Relaxed structures: Pnma PtGe(101) on R3m MoS2(0001)

3 cells of PtGe(101) on 11 of MoS2(0001), with [10-1] along [41-50]; the film is strained by +4.5% and −1.4% in the plane and −1.4% along its normal. The learned potential PET-MAD placed the film on the substrate, for up to three pairs of terminations. DFT then relaxed up to 6 Å on each side of the interface, with the rest of the substrate held and the rest of the film rigid, and the same atoms of each slab alone.

The interface (36 Ge, 44 Mo, 36 Pt and 88 S atoms), relaxed in r2SCAN+rVV10:
204
Lattice="-1.5888 8.2555 0 -11.1214 -2.7519 0 0 0 48" pbc="T T F"
S -9.535 -1.825 6.629
S -11.123 0.927 6.629
S -7.946 0.927 6.629
S -4.768 0.927 6.629
S -1.591 0.927 6.629
S -9.535 3.678 6.629
S -6.357 3.678 6.629
S -3.18 3.678 6.629
S -7.946 6.43 6.629
S -4.768 6.43 6.629
S -1.591 6.43 6.629
Mo -9.535 0.009 8.183
Mo -6.358 0.009 8.183
Mo -3.18 0.009 8.183
Mo -0.003 0.009 8.183
Mo -11.124 2.76 8.183
Mo -7.946 2.76 8.183
Mo -4.769 2.76 8.183
Mo -1.591 2.76 8.183
Mo -9.535 5.512 8.183
Mo -6.358 5.512 8.183
Mo -3.18 5.512 8.183
S -9.535 -1.824 9.737
S -11.123 0.928 9.737
S -7.946 0.927 9.737
S -4.768 0.928 9.737
S -1.591 0.927 9.737
S -9.535 3.679 9.737
S -6.357 3.679 9.737
S -3.179 3.679 9.737
S -7.946 6.431 9.737
S -4.768 6.431 9.737
S -1.591 6.431 9.737
S -9.533 0 12.772
S -6.355 0 12.772
S -3.178 0 12.772
S 0 0 12.772
S -11.121 2.752 12.772
S -7.944 2.752 12.772
S -4.766 2.752 12.772
S -1.589 2.752 12.772
S -9.533 5.504 12.772
S -6.355 5.504 12.772
S -3.178 5.504 12.772
Mo -11.121 -0.917 14.326
Mo -7.944 -0.917 14.326
Mo -4.766 -0.917 14.326
Mo -9.533 1.835 14.326
Mo -6.355 1.835 14.326
Mo -3.178 1.835 14.326
Mo -11.121 4.586 14.326
Mo -7.944 4.586 14.326
Mo -4.766 4.586 14.326
Mo -1.589 4.586 14.326
Mo -3.178 7.338 14.326
S -9.533 0 15.881
S -6.355 0 15.881
S -3.178 0 15.881
S 0 0 15.881
S -11.121 2.752 15.881
S -7.944 2.752 15.881
S -4.766 2.752 15.881
S -1.589 2.752 15.881
S -9.533 5.504 15.881
S -6.355 5.504 15.881
S -3.178 5.504 15.881
S -11.121 -0.917 18.975
S -7.944 -0.917 18.975
S -4.766 -0.917 18.975
S -9.533 1.835 18.975
S -6.355 1.835 18.975
S -3.178 1.835 18.975
S -11.121 4.586 18.975
S -7.944 4.586 18.975
S -4.766 4.586 18.975
S -1.589 4.586 18.975
S -3.178 7.338 18.975
Mo -9.533 -1.835 20.529
Mo -11.122 0.917 20.529
Mo -7.944 0.917 20.529
Mo -4.766 0.917 20.529
Mo -1.589 0.917 20.529
Mo -9.533 3.669 20.529
Mo -6.355 3.669 20.529
Mo -3.178 3.669 20.529
Mo -7.944 6.421 20.529
Mo -4.766 6.421 20.529
Mo -1.589 6.421 20.529
S -11.121 -0.917 22.084
S -7.944 -0.917 22.084
S -4.766 -0.917 22.084
S -9.533 1.835 22.084
S -6.355 1.835 22.084
S -3.178 1.835 22.084
S -11.121 4.586 22.084
S -7.944 4.586 22.084
S -4.766 4.586 22.084
S -1.589 4.586 22.084
S -3.178 7.338 22.084
S -9.535 -1.837 25.13
S -4.789 0.935 25.1
S -1.561 0.9 25.085
S -3.194 3.634 25.109
S -7.971 6.433 25.093
S -4.769 6.393 25.056
S -1.567 6.363 25.136
S -11.114 0.911 25.174
S -7.959 0.94 25.206
S -9.554 3.597 25.207
S -6.423 3.631 25.156
Mo -3.184 -0.019 26.599
Mo -6.366 5.505 26.625
Mo -3.195 5.478 26.647
Mo -9.542 -0.013 26.731
Mo -6.333 0.005 26.688
Mo -1.595 2.725 26.673
Mo -4.791 2.756 26.678
Mo -9.535 5.476 26.661
Mo -1.592 8.195 26.667
Mo -11.166 2.713 26.767
Mo -7.964 2.757 26.796
S -1.607 0.855 28.145
S -9.522 -1.881 28.176
S -4.692 0.932 28.225
S -3.204 3.652 28.216
S -7.918 6.411 28.164
S -4.785 6.422 28.168
S -11.158 0.814 28.324
S -7.9 0.853 28.332
S -6.356 3.771 28.326
S -1.691 6.358 28.314
S -9.602 3.702 28.359
Pt -4.115 0.854 30.625
Ge -9.08 -1.813 30.694
Ge -5.469 -1.184 30.681
Pt -7.58 0.184 30.672
Ge -1.687 0.18 30.701
Pt -10.047 4.009 30.679
Pt -6.42 4.651 30.678
Pt -2.574 6.03 30.697
Pt -11.26 -0.603 30.801
Ge -9.647 1.558 31.401
Ge -2.158 3.53 31.371
Ge -5.977 2.317 31.452
Ge -4.422 5.111 32.11
Ge -11.825 3.297 32.248
Ge -8.181 4.088 32.272
Ge -10.978 -1.589 33.033
Ge -7.271 -0.777 32.98
Ge -3.613 0.175 32.96
Pt -3.932 2.666 33.005
Pt -6.669 6.273 33.129
Pt -11.366 0.902 33.214
Pt -7.721 1.671 33.17
Pt -10.393 5.415 33.151
Pt -2.957 7.35 33.156
Pt -4.437 5.104 34.638
Pt -9.182 -0.408 34.725
Pt -5.468 0.538 34.704
Pt -1.779 1.472 34.719
Pt -11.848 3.301 34.739
Pt -8.113 4.179 34.728
Ge -9.641 2.075 34.84
Ge -5.902 2.985 34.778
Ge -2.255 3.918 34.786
Ge -10.331 5.368 35.571
Ge -6.624 6.286 35.571
Ge -2.917 7.203 35.571
Ge -10.993 -1.089 36.351
Ge -7.286 -0.171 36.351
Ge -3.579 0.746 36.351
Ge -11.668 2.224 37.144
Ge -7.96 3.142 37.144
Ge -4.253 4.059 37.144
Pt -9.492 1.015 37.204
Pt -5.785 1.932 37.204
Pt -2.078 2.849 37.204
Pt -12.121 4.681 37.197
Pt -8.414 5.599 37.197
Pt -4.707 6.516 37.197
Pt -11.05 -1.25 38.786
Pt -7.343 -0.333 38.786
Pt -3.636 0.584 38.786
Pt -9.882 3.408 38.81
Pt -6.175 4.326 38.81
Pt -2.468 5.243 38.81
Ge -10.404 5.894 38.919
Ge -6.697 6.811 38.919
Ge -2.99 7.728 38.919
Ge -9.397 1.06 39.708
Ge -5.69 1.977 39.708
Ge -1.983 2.894 39.708
Ge -11.66 2.847 40.721
Ge -7.953 3.764 40.721
Ge -4.246 4.682 40.721
Pt -11.186 0.397 41.142
Pt -7.479 1.314 41.142
Pt -3.772 2.232 41.142
Pt -10.175 5.053 41.164
Pt -6.468 5.971 41.164
Pt -2.761 6.888 41.164
Ge -10.819 -2.097 41.397
Ge -7.112 -1.179 41.397
Ge -3.405 -0.262 41.397

The strained slab of Pnma PtGe(101) alone (36 Ge and 36 Pt atoms), relaxed in r2SCAN+rVV10:
72
Lattice="-1.5888 8.2555 0 -11.1214 -2.7519 0 0 0 24" pbc="T T F"
Ge -9.146 -1.94 6.527
Ge -5.438 -1.018 6.531
Ge -1.73 -0.103 6.528
Pt -11.389 -0.904 6.723
Pt -7.686 0.012 6.724
Pt -3.975 0.933 6.724
Pt -10.186 3.904 6.876
Pt -6.478 4.825 6.879
Pt -2.77 5.741 6.877
Ge -9.671 1.478 7.33
Ge -5.962 2.397 7.331
Ge -2.256 3.313 7.33
Ge -11.972 3.191 8.287
Ge -8.266 4.108 8.285
Ge -4.556 5.027 8.286
Ge -10.989 -1.621 9.002
Ge -7.283 -0.704 9.002
Ge -3.574 0.215 9.002
Pt -11.406 0.825 9.17
Pt -7.698 1.743 9.169
Pt -3.991 2.661 9.17
Pt -10.364 5.553 9.2
Pt -6.656 6.472 9.2
Pt -2.949 7.388 9.2
Pt -9.215 -0.37 10.786
Pt -5.508 0.548 10.786
Pt -1.801 1.464 10.786
Ge -9.683 2.078 10.821
Ge -5.976 2.996 10.821
Pt -11.878 3.294 10.769
Ge -2.269 3.913 10.822
Pt -8.171 4.211 10.769
Pt -4.464 5.129 10.769
Ge -10.364 5.375 11.612
Ge -6.657 6.292 11.612
Ge -2.95 7.209 11.612
Ge -11.026 -1.082 12.392
Ge -7.319 -0.165 12.392
Ge -3.612 0.752 12.392
Pt -9.525 1.021 13.245
Pt -5.818 1.938 13.245
Ge -11.701 2.231 13.186
Pt -2.111 2.856 13.245
Ge -7.994 3.148 13.186
Ge -4.287 4.065 13.186
Pt -12.154 4.688 13.239
Pt -8.447 5.605 13.239
Pt -4.74 6.522 13.239
Pt -11.084 -1.244 14.827
Pt -7.377 -0.327 14.827
Pt -3.669 0.591 14.827
Pt -9.915 3.415 14.851
Pt -6.208 4.332 14.851
Pt -2.501 5.249 14.851
Ge -10.437 5.9 14.961
Ge -6.73 6.817 14.961
Ge -3.023 7.735 14.961
Ge -9.43 1.066 15.75
Ge -5.723 1.983 15.75
Ge -2.016 2.901 15.75
Ge -11.694 2.853 16.763
Ge -7.986 3.771 16.763
Ge -4.279 4.688 16.763
Pt -11.22 0.403 17.183
Pt -7.513 1.321 17.183
Pt -3.805 2.238 17.183
Pt -10.208 5.06 17.205
Pt -6.501 5.977 17.205
Pt -2.794 6.894 17.205
Ge -10.853 -2.09 17.439
Ge -7.146 -1.173 17.439
Ge -3.438 -0.256 17.439

The interface (36 Ge, 44 Mo, 36 Pt and 88 S atoms), relaxed in r2SCAN+rVV10:
204
Lattice="-1.5888 8.2555 0 -11.1214 -2.7519 0 0 0 50.4" pbc="T T F"
S -9.535 -1.825 7.484
S -11.123 0.927 7.484
S -7.946 0.927 7.484
S -4.768 0.927 7.484
S -1.591 0.927 7.484
S -9.535 3.678 7.484
S -6.357 3.678 7.484
S -3.18 3.678 7.484
S -7.946 6.43 7.484
S -4.768 6.43 7.484
S -1.591 6.43 7.484
Mo -9.535 0.009 9.039
Mo -6.358 0.009 9.039
Mo -3.18 0.009 9.039
Mo -0.003 0.009 9.039
Mo -11.124 2.76 9.039
Mo -7.946 2.76 9.039
Mo -4.769 2.76 9.039
Mo -1.591 2.76 9.039
Mo -9.535 5.512 9.039
Mo -6.358 5.512 9.039
Mo -3.18 5.512 9.039
S -9.535 -1.824 10.592
S -11.123 0.928 10.592
S -7.946 0.927 10.592
S -4.768 0.928 10.592
S -1.591 0.927 10.592
S -9.535 3.679 10.592
S -6.357 3.679 10.592
S -3.179 3.679 10.592
S -7.946 6.431 10.592
S -4.768 6.431 10.592
S -1.591 6.431 10.592
S -9.533 0 13.627
S -6.355 0 13.627
S -3.178 0 13.627
S 0 0 13.627
S -11.121 2.752 13.627
S -7.944 2.752 13.627
S -4.766 2.752 13.627
S -1.589 2.752 13.627
S -9.533 5.504 13.627
S -6.355 5.504 13.627
S -3.178 5.504 13.627
Mo -11.121 -0.917 15.182
Mo -7.944 -0.917 15.182
Mo -4.766 -0.917 15.182
Mo -9.533 1.835 15.182
Mo -6.355 1.835 15.182
Mo -3.178 1.835 15.182
Mo -11.121 4.586 15.182
Mo -7.944 4.586 15.182
Mo -4.766 4.586 15.182
Mo -1.589 4.586 15.182
Mo -3.178 7.338 15.182
S -9.533 0 16.737
S -6.355 0 16.737
S -3.178 0 16.737
S 0 0 16.737
S -11.121 2.752 16.737
S -7.944 2.752 16.737
S -4.766 2.752 16.737
S -1.589 2.752 16.737
S -9.533 5.504 16.737
S -6.355 5.504 16.737
S -3.178 5.504 16.737
S -11.121 -0.917 19.83
S -7.944 -0.917 19.83
S -4.766 -0.917 19.83
S -9.533 1.835 19.83
S -6.355 1.835 19.83
S -3.178 1.835 19.83
S -11.121 4.586 19.83
S -7.944 4.586 19.83
S -4.766 4.586 19.83
S -1.589 4.586 19.83
S -3.178 7.338 19.83
Mo -9.533 -1.835 21.384
Mo -11.122 0.917 21.384
Mo -7.944 0.917 21.384
Mo -4.766 0.917 21.384
Mo -1.589 0.917 21.384
Mo -9.533 3.669 21.384
Mo -6.355 3.669 21.384
Mo -3.178 3.669 21.384
Mo -7.944 6.421 21.384
Mo -4.766 6.421 21.384
Mo -1.589 6.421 21.384
S -11.121 -0.917 22.939
S -7.944 -0.917 22.939
S -4.766 -0.917 22.939
S -9.533 1.835 22.939
S -6.355 1.835 22.939
S -3.178 1.835 22.939
S -11.121 4.586 22.939
S -7.944 4.586 22.939
S -4.766 4.586 22.939
S -1.589 4.586 22.939
S -3.178 7.338 22.939
S -9.53 -1.837 25.918
S -11.117 0.908 25.919
S -7.929 0.912 25.923
S -4.753 0.918 25.943
S -1.585 0.917 25.935
S -9.524 3.662 25.918
S -6.338 3.659 25.931
S -3.173 3.663 25.938
S -7.936 6.42 25.92
S -4.761 6.419 25.934
S -1.591 6.42 25.932
Mo -11.114 -2.743 27.483
Mo -9.523 -0.001 27.47
Mo -6.347 -0.004 27.481
Mo -3.169 0 27.491
Mo -11.115 2.737 27.467
Mo -7.933 2.744 27.473
Mo -4.755 2.75 27.498
Mo -1.579 2.752 27.485
Mo -9.529 5.503 27.467
Mo -6.357 5.494 27.476
Mo -3.179 5.492 27.488
S -9.517 -1.83 29.03
S -11.105 0.911 29.035
S -7.939 0.915 29.039
S -9.531 3.662 29.011
S -6.358 3.662 29.049
S -7.939 6.416 29.023
S -4.773 6.412 29.03
S -1.583 6.419 29.016
S -4.762 0.91 29.058
S -1.578 0.926 29.053
S -3.162 3.663 29.058
Ge -8.645 4.168 31.709
Ge -4.93 5.093 31.689
Ge -1.24 6.021 31.694
Ge -7.783 -0.682 32.2
Ge -4.072 0.208 32.161
Ge -0.392 1.15 32.152
Pt -10.923 5.317 32.358
Pt -7.196 6.236 32.372
Pt -3.475 7.148 32.398
Pt -0.808 3.598 32.536
Pt -8.228 1.756 32.572
Pt -4.513 2.647 32.585
Pt -9.701 -0.51 33.981
Pt -5.996 0.414 33.982
Pt -2.278 1.331 33.989
Ge -10.225 1.962 33.997
Ge -6.511 2.884 34
Ge -2.796 3.793 33.986
Pt -8.737 4.107 34.213
Pt -5.021 5.017 34.199
Pt -1.34 5.917 34.223
Ge -10.916 5.313 34.812
Ge -7.203 6.236 34.822
Ge -3.502 7.159 34.841
Ge -7.818 -0.248 35.648
Ge -4.115 0.677 35.648
Ge -0.401 1.593 35.649
Pt -10.03 0.914 36.513
Pt -6.328 1.839 36.511
Pt -2.62 2.754 36.51
Ge -8.523 3.04 36.458
Ge -4.813 3.959 36.454
Ge -1.102 4.872 36.465
Pt -8.988 5.56 36.546
Pt -5.28 6.473 36.544
Pt -1.567 7.399 36.543
Pt -10.478 3.296 38.078
Pt -6.771 4.213 38.078
Pt -3.064 5.131 38.078
Pt -7.827 -0.37 38.152
Pt -4.12 0.547 38.152
Pt -0.413 1.464 38.152
Ge -10.917 5.78 38.209
Ge -7.21 6.697 38.209
Ge -3.503 7.614 38.209
Ge -10.029 0.839 38.98
Ge -6.322 1.756 38.98
Ge -2.614 2.673 38.98
Ge -8.55 3.542 39.8
Ge -4.843 4.46 39.8
Ge -1.135 5.377 39.8
Pt -10.732 4.68 40.52
Pt -7.025 5.598 40.52
Pt -3.318 6.515 40.52
Ge -7.644 -1.373 40.618
Ge -3.937 -0.456 40.618
Ge -0.23 0.461 40.618
Pt -8.142 1.13 40.602
Pt -4.435 2.047 40.602
Pt -0.728 2.965 40.602
Pt -9.622 -1.181 42.049
Pt -5.915 -0.264 42.049
Pt -2.208 0.653 42.049
Pt -8.528 3.492 42.259
Pt -4.821 4.409 42.259
Pt -1.114 5.326 42.259
Ge -10.04 1.277 42.42
Ge -6.332 2.195 42.42
Ge -2.625 3.112 42.42
Ge -10.765 4.642 43.017
Ge -7.058 5.56 43.017
Ge -3.351 6.477 43.017

The strained slab of Pnma PtGe(101) alone (36 Ge and 36 Pt atoms), relaxed in r2SCAN+rVV10:
72
Lattice="-1.5888 8.2555 0 -11.1214 -2.7519 0 0 0 25.6" pbc="T T F"
Ge -8.641 4.104 7.134
Ge -4.934 5.021 7.135
Ge -1.227 5.938 7.134
Ge -7.803 -0.797 7.656
Ge -4.095 0.12 7.656
Ge -0.388 1.038 7.656
Pt -10.914 5.261 7.88
Pt -7.207 6.178 7.88
Pt -3.5 7.096 7.88
Pt -8.23 1.651 8.054
Pt -4.523 2.568 8.053
Pt -0.816 3.485 8.053
Pt -9.697 -0.572 9.501
Pt -5.99 0.346 9.501
Pt -2.283 1.263 9.501
Ge -10.225 1.895 9.464
Ge -6.518 2.812 9.464
Ge -2.811 3.729 9.464
Pt -8.737 4.031 9.645
Pt -5.03 4.948 9.645
Pt -1.323 5.866 9.645
Ge -10.919 5.24 10.32
Ge -7.212 6.157 10.32
Ge -3.504 7.075 10.32
Ge -7.814 -0.325 11.145
Ge -4.106 0.593 11.145
Ge -0.399 1.51 11.145
Ge -8.526 2.963 11.919
Ge -4.819 3.88 11.919
Ge -1.112 4.797 11.919
Pt -10.036 0.843 12.002
Pt -6.329 1.76 12.002
Pt -2.622 2.678 12.002
Pt -8.989 5.461 12.028
Pt -5.282 6.378 12.028
Pt -1.575 7.295 12.028
Pt -7.829 -0.463 13.64
Pt -4.122 0.454 13.64
Pt -0.415 1.371 13.64
Pt -10.481 3.203 13.566
Pt -6.774 4.12 13.566
Pt -3.066 5.038 13.566
Ge -10.919 5.687 13.697
Ge -7.212 6.604 13.697
Ge -3.505 7.521 13.697
Ge -10.031 0.746 14.468
Ge -6.324 1.663 14.468
Ge -2.617 2.58 14.468
Ge -8.552 3.449 15.288
Ge -4.845 4.367 15.288
Ge -1.138 5.284 15.288
Pt -10.735 4.587 16.008
Pt -7.027 5.505 16.008
Pt -3.32 6.422 16.008
Ge -7.646 -1.466 16.106
Ge -3.939 -0.549 16.106
Ge -0.232 0.368 16.106
Pt -8.144 1.037 16.09
Pt -4.437 1.954 16.09
Pt -0.73 2.872 16.09
Pt -9.625 -1.274 17.537
Pt -5.918 -0.357 17.537
Pt -2.21 0.56 17.537
Pt -8.53 3.399 17.747
Pt -4.823 4.316 17.747
Pt -1.116 5.233 17.747
Ge -10.042 1.184 17.909
Ge -6.335 2.102 17.909
Ge -2.627 3.019 17.909
Ge -10.768 4.549 18.505
Ge -7.06 5.467 18.505
Ge -3.353 6.384 18.505
